Relaxed surfaces of Ba2LaNb5O15 (P4/mbm)

Miller indices refer to the conventional cell with roughly a = 12.7 Å, c = 4.0 Å. A slab's termination, or an adsorbate's site, needn't be the most stable one. Unless it was free, the lattice is the bulk crystal's, which may come from another functional.

A (100) slab (4 Ba, 2 La, 10 Nb and 30 O atoms), relaxed in r2SCAN with the first 17 atoms held:
46
Lattice="3.9867 0 0 0 12.5853 0 0 0 28.052" pbc="T T F"
O 1.993 8.29 12.103
La 0 0 12.195
O 0 6.293 12.195
Nb 1.993 6.293 12.195
O 1.993 4.295 12.287
O 1.993 1.664 12.984
Nb 1.993 9.913 13.18
O 0 10.051 13.177
O 1.993 11.796 13.859
O 1.993 6.201 14.193
Ba 0 4.197 14.291
O 0 0.982 14.729
Nb 1.993 0.985 14.867
O 1.993 9.107 15.009
O 1.993 2.814 15.673
Nb 1.993 7.277 15.815
O 0 7.275 15.953
O 1.993 12.402 7.887
Ba 0 1.417 8.325
O 0 5 8.659
O 1.993 9.63 8.948
O 1.993 2.985 8.998
Nb 1.993 4.899 9.008
Nb 1.993 11.388 9.428
O 0 11.591 9.757
Ba 0 8.384 10.121
O 1.993 6.455 10.159
O 1.993 0.759 10.541
O 0 2.566 11.067
Nb 1.993 2.716 11.07
O 1.993 10.914 11.483
Ba 0 10.368 16.241
O 1.993 12.295 16.511
O 1.993 5.816 17.079
O 1.993 8.701 17.429
O 0 3.88 17.479
Nb 1.993 3.592 17.713
Nb 1.993 -0.001 18.384
O 0 12.538 18.391
O 1.993 1.925 18.563
La 0 6.105 18.825
Nb 1.993 8.996 19.242
O 1.993 4.568 19.276
O 0 8.914 19.287
O 1.993 10.961 19.415
O 1.993 7.218 19.876

A (100) slab (8 Ba, 4 La, 20 Nb and 60 O atoms), relaxed in r2SCAN with the first 34 atoms held:
92
Lattice="7.9735 0 0 0 12.5853 0 0 0 28.3853" pbc="T T F"
O 1.993 8.29 12.437
O 5.98 8.29 12.437
La 0 0 12.528
La 3.987 0 12.528
O 0 6.293 12.528
Nb 1.993 6.293 12.528
O 3.987 6.293 12.528
Nb 5.98 6.293 12.528
O 1.993 4.295 12.62
O 5.98 4.295 12.62
O 1.993 1.664 13.317
O 5.98 1.664 13.317
Nb 1.993 9.913 13.513
Nb 5.98 9.913 13.513
O 0 10.051 13.511
O 3.987 10.051 13.511
O 1.993 11.796 14.193
O 5.98 11.796 14.193
O 1.993 6.201 14.526
O 5.98 6.201 14.526
Ba 0 4.197 14.624
Ba 3.987 4.197 14.624
O 0 0.982 15.062
O 3.987 0.982 15.062
Nb 1.993 0.985 15.201
Nb 5.98 0.985 15.201
O 1.993 9.107 15.343
O 5.98 9.107 15.343
O 1.993 2.814 16.006
O 5.98 2.814 16.006
Nb 1.993 7.277 16.148
Nb 5.98 7.277 16.148
O 0 7.275 16.287
O 3.987 7.275 16.287
O 1.993 5.626 7.391
O 1.993 12.469 8.243
O 5.98 12.524 8.251
Ba 0.032 1.527 8.668
Ba 3.955 1.527 8.668
Nb 1.993 5.138 9.041
O 4.067 5.003 9.098
O 7.893 5.003 9.098
O 1.993 9.659 9.26
O 5.98 9.707 9.276
O 5.98 2.965 9.376
Nb 5.98 4.912 9.41
O 1.993 3.224 9.601
Nb 1.993 11.403 9.749
Nb 5.98 11.466 9.762
O 0.012 11.648 10.094
O 3.975 11.648 10.094
Ba 4.003 8.397 10.43
Ba 7.957 8.397 10.43
O 1.993 6.475 10.467
O 5.98 6.513 10.527
O 1.993 0.803 10.878
O 5.98 0.753 10.913
Nb 5.98 2.732 11.41
O 3.99 2.537 11.483
O 7.97 2.537 11.483
Nb 1.993 2.635 11.522
O 1.993 10.945 11.817
O 5.98 10.92 11.818
Ba 0 10.523 16.476
Ba 3.987 10.523 16.476
O 1.993 12.381 16.816
O 5.98 12.31 16.854
O 1.993 5.446 16.956
O 5.98 5.782 17.365
O 4.013 3.826 17.843
O 7.948 3.826 17.843
O 5.98 8.664 17.775
Nb 1.993 3.641 17.937
Nb 5.98 3.524 18.104
O 1.993 7.748 18.185
Nb 1.993 -0.001 18.741
O 3.99 12.49 18.723
O 7.971 12.49 18.723
Nb 5.98 12.557 18.745
O 1.993 1.934 18.833
La 3.997 6.192 18.845
La 7.963 6.192 18.845
O 5.98 1.875 19.001
O 1.993 4.891 19.423
Nb 1.993 9.334 19.47
O 5.98 4.609 19.557
O 0.07 8.912 19.606
O 3.916 8.912 19.606
Nb 5.98 8.99 19.58
O 5.98 10.946 19.79
O 1.993 11.139 20.054
O 5.98 7.236 20.17

A (001) slab (12 Ba, 6 La, 30 Nb and 90 O atoms), relaxed in r2SCAN with the first 46 atoms held:
138
Lattice="12.5853 0 0 0 12.5853 0 0 0 25.7668" pbc="T T F"
La 0 0 11.887
O 6.293 0 11.887
O 10.051 0.982 11.887
Ba 4.197 2.096 11.887
O 0.982 2.534 11.887
O 7.275 3.758 11.887
Ba 10.489 4.197 11.887
O 3.758 5.31 11.887
O 0 6.293 11.887
La 6.293 6.293 11.887
O 8.827 7.275 11.887
Ba 2.096 8.389 11.887
O 5.31 8.827 11.887
O 11.603 10.051 11.887
Ba 8.389 10.489 11.887
O 2.534 11.603 11.887
Nb 6.293 0 13.88
O 4.295 0.092 13.88
O 1.664 0.789 13.88
Nb 9.913 0.985 13.88
O 11.796 1.664 13.88
O 6.201 1.998 13.88
Nb 0.985 2.672 13.88
O 9.107 2.814 13.88
O 2.814 3.478 13.88
Nb 7.277 3.62 13.88
O 12.494 4.295 13.88
O 5.503 4.628 13.88
Nb 3.62 5.308 13.88
O 7.957 5.503 13.88
O 10.588 6.201 13.88
Nb 0 6.293 13.88
O 1.998 6.384 13.88
O 4.628 7.082 13.88
Nb 8.965 7.277 13.88
O 7.082 7.957 13.88
O 0.092 8.29 13.88
Nb 5.308 8.965 13.88
O 9.771 9.107 13.88
O 3.478 9.771 13.88
Nb 11.6 9.913 13.88
O 6.384 10.588 13.88
O 0.789 10.921 13.88
Nb 2.672 11.6 13.88
O 10.921 11.796 13.88
O 8.29 12.494 13.88
O 6.293 0 7.921
O 0 6.293 7.921
O 10.349 1.085 8.017
O 1.085 2.236 8.017
Ba 4.07 2.222 7.982
O 7.378 4.057 8.017
Ba 10.363 4.07 7.982
O 4.057 5.207 8.017
O 8.529 7.378 8.017
Ba 2.222 8.515 7.982
O 5.207 8.529 8.017
O 11.5 10.349 8.017
Ba 8.515 10.363 7.982
O 2.236 11.5 8.017
La 0 0 8.183
La 6.293 6.293 8.183
Nb 6.293 0 9.727
Nb 0 6.293 9.727
O 4.281 0.112 9.811
O 6.18 2.011 9.811
O 12.473 4.281 9.811
O 10.574 6.18 9.811
O 2.011 6.405 9.811
O 0.112 8.304 9.811
O 6.405 10.574 9.811
O 8.304 12.473 9.811
Nb 9.906 0.966 9.876
Nb 0.966 2.679 9.876
O 9.125 2.832 9.889
O 2.832 3.46 9.889
Nb 7.258 3.614 9.876
Nb 3.614 5.327 9.876
Nb 8.972 7.258 9.876
Nb 5.327 8.972 9.876
O 9.753 9.125 9.889
O 3.46 9.753 9.889
Nb 11.62 9.906 9.876
Nb 2.679 11.62 9.876
O 1.678 0.749 10.036
O 11.836 1.678 10.036
O 5.543 4.615 10.036
O 7.97 5.543 10.036
O 4.615 7.042 10.036
O 7.042 7.97 10.036
O 0.749 10.908 10.036
O 10.908 11.836 10.036
La 0 0 15.883
O 6.293 0 15.95
O 10.005 0.962 15.894
O 0.962 2.581 15.894
O 7.255 3.712 15.894
O 3.712 5.331 15.894
O 0 6.293 15.95
La 6.293 6.293 15.883
O 8.873 7.255 15.894
O 5.331 8.873 15.894
O 11.623 10.005 15.894
O 2.581 11.623 15.894
Ba 4.15 2.142 16.072
Ba 10.443 4.15 16.072
Ba 2.142 8.435 16.072
Ba 8.435 10.443 16.072
Nb 6.293 0 17.798
Nb 9.931 0.96 17.777
Nb 0.96 2.654 17.777
Nb 7.253 3.638 17.777
Nb 3.638 5.332 17.777
Nb 0 6.293 17.798
Nb 8.947 7.253 17.777
Nb 5.332 8.947 17.777
Nb 11.625 9.931 17.777
Nb 2.654 11.625 17.777
O 1.738 0.852 17.859
O 11.733 1.738 17.859
O 8.996 2.704 17.934
O 2.704 3.589 17.934
O 5.441 4.555 17.859
O 8.03 5.441 17.859
O 4.555 7.145 17.859
O 7.145 8.03 17.859
O 9.882 8.996 17.934
O 3.589 9.882 17.934
O 0.852 10.848 17.859
O 10.848 11.733 17.859
O 4.341 0.017 18.055
O 6.276 1.952 18.055
O 12.569 4.341 18.055
O 1.952 6.309 18.055
O 10.634 6.276 18.055
O 0.017 8.244 18.055
O 6.309 10.634 18.055
O 8.244 12.569 18.055

A (101) slab (12 Ba, 6 La, 30 Nb and 90 O atoms), relaxed in r2SCAN with the first 58 atoms held:
138
Lattice="12.5853 0 0 0 13.2017 0 0 0 28.6254" pbc="T T F"
O 0.789 0.219 11.965
Ba 10.489 6.408 12.095
O 6.384 13.103 12.066
O 7.275 5.991 12.228
O 3.478 12.325 12.312
Nb 11.6 12.46 12.269
O 9.771 11.692 12.513
O 0.982 4.824 12.597
Nb 5.308 11.556 12.556
Ba 4.197 4.406 12.73
O 0.092 10.913 12.759
O 7.082 10.595 12.86
O 10.051 3.344 13.066
O 4.628 9.761 13.124
Nb 8.965 9.948 13.065
O 1.998 9.096 13.335
La 0 2.408 13.363
O 6.293 2.408 13.363
O 10.588 8.921 13.39
Nb 0 9.009 13.363
O 7.957 8.256 13.601
O 2.534 1.471 13.659
Nb 3.62 8.07 13.66
O 5.503 7.422 13.865
Ba 8.389 0.41 13.996
O 12.494 7.104 13.966
O 11.603 13.194 14.128
O 2.814 6.326 14.212
Nb 7.277 6.461 14.17
O 9.107 5.693 14.413
Nb 0.985 5.558 14.456
O 5.31 12.027 14.498
Ba 2.096 11.609 14.63
O 6.201 4.914 14.66
O 11.796 4.597 14.76
O 1.664 3.762 15.025
Nb 9.913 3.949 14.965
O 8.827 10.547 14.966
O 4.295 3.097 15.235
O 8.29 2.923 15.291
Nb 6.293 3.01 15.263
O 0 9.611 15.263
La 6.293 9.611 15.263
O 10.921 2.257 15.501
Nb 2.672 2.071 15.56
O 3.758 8.674 15.56
O 0.789 1.423 15.765
O 6.384 1.105 15.866
Ba 10.489 7.612 15.896
O 7.275 7.195 16.028
O 3.478 0.327 16.113
Nb 11.6 0.462 16.07
O 9.771 12.896 16.313
O 0.982 6.028 16.398
Nb 5.308 12.76 16.356
Ba 4.197 5.61 16.53
O 0.092 12.117 16.56
O 7.082 11.799 16.661
O 12.128 12.662 7.774
O 9.864 10.603 8.639
O 7.43 9.419 8.704
Nb 11.661 11.156 8.661
O 0.445 9.836 8.802
Ba 3.816 2.501 9.018
O 1.116 3.246 9.017
O 10.918 8.025 9.083
O 2.29 7.9 9.319
Nb 8.983 8.787 9.319
O 10.333 2.052 9.381
O 6.108 1.136 9.641
La 12.541 1.196 9.558
Nb 0.166 7.92 9.589
O 8.265 7.006 9.849
Ba 7.527 12.035 9.817
O 2.432 0.51 9.866
O 0.293 6.041 9.948
O 5.523 6.515 9.853
Nb 3.607 6.696 10
O 2.974 4.956 10.289
O 11.748 11.963 10.328
Nb 7.293 5.397 10.448
Nb 0.911 4.279 10.596
O 8.948 4.399 10.577
O 6.169 3.778 10.693
Ba 2.342 10.401 10.769
O 5.366 10.656 10.792
Nb 9.892 2.721 11.035
O 11.749 3.626 11.011
O 8.819 9.387 11.113
O 8.264 1.733 11.419
Nb 6.314 1.844 11.357
O 1.67 2.612 11.45
O 0.077 8.457 11.352
O 4.284 1.928 11.489
La 6.299 8.513 11.512
O 11.007 1.096 11.729
O 3.772 7.485 11.706
Nb 2.639 0.884 11.758
O 10.064 4.533 16.919
O 4.714 10.923 16.896
Nb 8.932 11.135 16.867
La 0.006 3.506 17.113
O 10.577 10.091 17.137
O 7.963 9.407 17.175
O 1.971 10.286 17.207
O 6.37 3.561 17.273
Nb 0.021 10.174 17.269
O 2.526 2.632 17.512
O 5.456 8.392 17.614
Nb 3.599 9.297 17.59
O 11.659 1.362 17.833
Ba 8.635 1.617 17.856
O 12.461 8.24 17.932
O 2.655 7.619 18.048
Nb 7.204 7.739 18.03
Nb 1.001 6.621 18.177
O 5.456 0.055 18.297
O 9.267 7.063 18.337
Nb 9.9 5.323 18.626
O 6.586 5.978 18.678
O 1.972 5.013 18.776
O 11.816 5.504 18.772
O 8.724 11.508 18.76
Ba 1.234 13.185 18.808
Nb 6.459 4.099 19.036
O 12.401 10.882 18.985
La 6.248 10.823 19.067
O 4.04 9.966 19.245
Nb 2.69 3.232 19.306
O 8.583 4.118 19.306
O 4.625 3.993 19.543
O 7.409 8.773 19.608
Ba 10.109 9.518 19.608
O 6.737 2.183 19.823
O 1.137 2.599 19.921
Nb 5.368 0.862 19.964
O 3.571 1.416 19.987
O 5.835 12.558 20.852

A (210) slab (8 Ba, 4 La, 20 Nb and 60 O atoms), relaxed in r2SCAN with the first 35 atoms held:
92
Lattice="3.9867 0 0 0 28.1416 0 0 0 26.9338" pbc="T T F"
O 0 25.582 11.742
La 0 5.628 11.85
O 1.993 7.47 11.811
Ba 0 10.319 11.848
Nb 1.993 13.757 11.833
O 0 19.699 11.85
Nb 1.993 19.699 11.85
Ba 0 0.937 11.852
O 1.993 3.787 11.888
Nb 1.993 25.642 11.866
O 0 13.816 11.958
O 1.993 17.871 12.661
Ba 0 22.511 12.787
O 1.993 27.33 12.836
O 1.993 15.207 13.214
O 1.993 24.366 13.405
O 1.993 12.621 13.528
O 1.993 20.674 13.596
O 1.993 1.746 13.689
O 1.993 5.667 13.692
O 0 7.64 13.677
O 1.993 9.701 13.702
Nb 1.993 7.704 13.8
Nb 1.993 3.678 13.926
O 0 3.801 13.862
Nb 1.993 16.902 14.35
O 0 16.777 14.409
O 0 0 14.664
Nb 1.993 0 14.664
La 0 14.071 14.664
O 0 11.365 14.919
Nb 1.993 11.24 14.978
Nb 1.993 24.463 15.402
Nb 1.993 20.437 15.528
O 0 24.341 15.466
O 1.993 16.867 7.792
O 1.993 13.123 8.011
O 0 18.795 8.119
O 1.993 20.788 8.145
O 1.993 24 8.144
O 1.993 2.308 8.256
Nb 1.993 18.753 8.275
Nb 1.993 15.01 8.429
O 0 15.072 8.43
O 0 0.104 8.531
Nb 1.993 0.48 8.832
O 0 11.281 8.923
Nb 1.993 11.424 8.996
Nb 1.993 22.358 9.168
La 0 25.087 9.21
O 0 22.636 9.35
O 1.993 9.49 9.618
O 1.993 5.485 9.798
Nb 1.993 3.516 9.878
O 0 7.455 9.855
Nb 1.993 7.548 9.885
O 1.993 26.794 9.902
O 0 3.533 9.997
O 1.993 18.54 10.114
O 1.993 15.111 10.338
O 1.993 1.392 10.46
O 1.993 24.136 10.638
O 1.993 12.046 10.799
O 1.993 21.441 10.95
Ba 0 16.844 11.062
O 1.993 22.481 15.373
O 1.993 18.444 15.639
O 1.993 26.382 15.567
O 0 20.501 15.655
O 1.993 7.543 15.815
O 1.993 15.594 15.815
O 1.993 3.835 15.931
O 1.993 12.972 16.095
O 1.993 0.499 16.747
O 1.993 10.307 16.743
Ba 0 26.937 17.15
O 0 2.345 17.204
Nb 1.993 2.445 17.229
Ba 0 17.418 17.248
La 0 22.488 17.157
O 0 14.465 17.286
Nb 1.993 8.346 17.437
O 1.993 21.009 17.44
O 1.993 24.204 17.398
Nb 1.993 14.503 17.665
O 0 8.703 17.783
Ba 0 5.165 17.856
Ba 0 11.625 17.928
O 1.993 6.833 18.481
O 1.993 16.168 18.469
O 1.993 3.45 18.739
O 1.993 13.123 18.874
